Relaxed crystal structures

LaCu3Te3 (R-3), relaxed in r2SCAN:
{"group": "R-3", "cell": {"a": 7.528, "c": 21.784}, "sites": [["La", "6c", 0, 0, 0.1659], ["Cu", "18f", 0.0083, 0.3597, 0.6237], ["Te", "18f", 0.0024, 0.3187, 0.4123]]}

AcCu3Te3 (R-3), relaxed in r2SCAN:
{"group": "R-3", "cell": {"a": 7.602, "c": 22.379}, "sites": [["Ac", "6c", 0, 0, 0.1661], ["Cu", "18f", 0.007, 0.3588, 0.6231], ["Te", "18f", 0.0019, 0.318, 0.4094]]}

Cu3SiTe3 (R-3), relaxed in r2SCAN:
{"group": "R-3", "cell": {"a": 7.366, "c": 21.542}, "sites": [["Si", "6c", 0, 0, 0.4449], ["Cu", "18f", -0.0004, 0.2505, 0.637], ["Te", "18f", -0.0122, 0.3414, 0.4206]]}

Cu3InS3 (R-3), relaxed in r2SCAN:
{"group": "R-3", "cell": {"a": 6.58, "c": 19.516}, "sites": [["In", "6c", 0, 0, 0.1661], ["Cu", "18f", 0.0031, 0.3264, 0.6319], ["S", "18f", 0.0046, 0.3496, 0.4177]]}

Cu3SbS3 (R-3), relaxed in r2SCAN:
{"group": "R-3", "cell": {"a": 9.877, "c": 9.888}, "sites": [["Sb", "6c", 0, 0, 0.207], ["Cu", "18f", 0.3138, -0.0819, 0.129], ["S", "18f", 0.4223, 0.1424, 0.0075]]}

LaCu3Se3 (R-3), relaxed in r2SCANh:
{"group": "R-3", "cell": {"a": 7.074, "c": 20.6}, "sites": [["La", "6c", 0, 0, 0.1665], ["Cu", "18f", 0.0037, 0.3514, 0.625], ["Se", "18f", 0.0012, 0.3248, 0.4127]]}

Cu3SiTe3 (R-3), relaxed in r2SCAN:
{"group": "R-3", "cell": {"a": 11.033, "c": 11.494}, "sites": [["Si", "6c", 0, 0, 0.397], ["Cu", "18f", 0.3564, 0.0856, 0.2245], ["Te", "18f", 0.4323, 0.1332, 0.0106]]}

BiCu3S3 (R-3), relaxed in r2SCAN:
{"group": "R-3", "cell": {"a": 6.722, "c": 19.916}, "sites": [["Bi", "6c", 0, 0, 0.167], ["Cu", "18f", 0.0016, 0.3444, 0.6275], ["S", "18f", 0.0033, 0.3318, 0.4127]]}

Cu3SbSe3 (R-3), relaxed in r2SCANh:
{"group": "R-3", "cell": {"a": 7.019, "c": 21.146}, "sites": [["Sb", "6c", 0, 0, 0.1339], ["Cu", "18f", 0.0462, 0.383, 0.6262], ["Se", "18f", 0.0187, 0.3303, 0.4113]]}

Cu3AsSe3 (R-3), relaxed in r2SCANh:
{"group": "R-3", "cell": {"a": 6.922, "c": 20.642}, "sites": [["As", "6c", 0, 0, 0.124], ["Cu", "18f", 0.0473, 0.3817, 0.6252], ["Se", "18f", 0.0194, 0.3328, 0.4142]]}

Cu3SbSe3 (R-3), relaxed in r2SCAN:
{"group": "R-3", "cell": {"a": 6.975, "c": 21.61}, "sites": [["Sb", "6c", 0, 0, 0.2027], ["Cu", "18f", -0.0587, 0.3367, 0.6306], ["Se", "18f", -0.0247, 0.3094, 0.4109]]}

Cu3SbSe3 (R-3), relaxed in r2SCAN:
{"group": "R-3", "cell": {"a": 7.008, "c": 21.164}, "sites": [["Sb", "6c", 0, 0, 0.1341], ["Cu", "18f", 0.0497, 0.3863, 0.6256], ["Se", "18f", 0.0232, 0.3305, 0.4105]]}
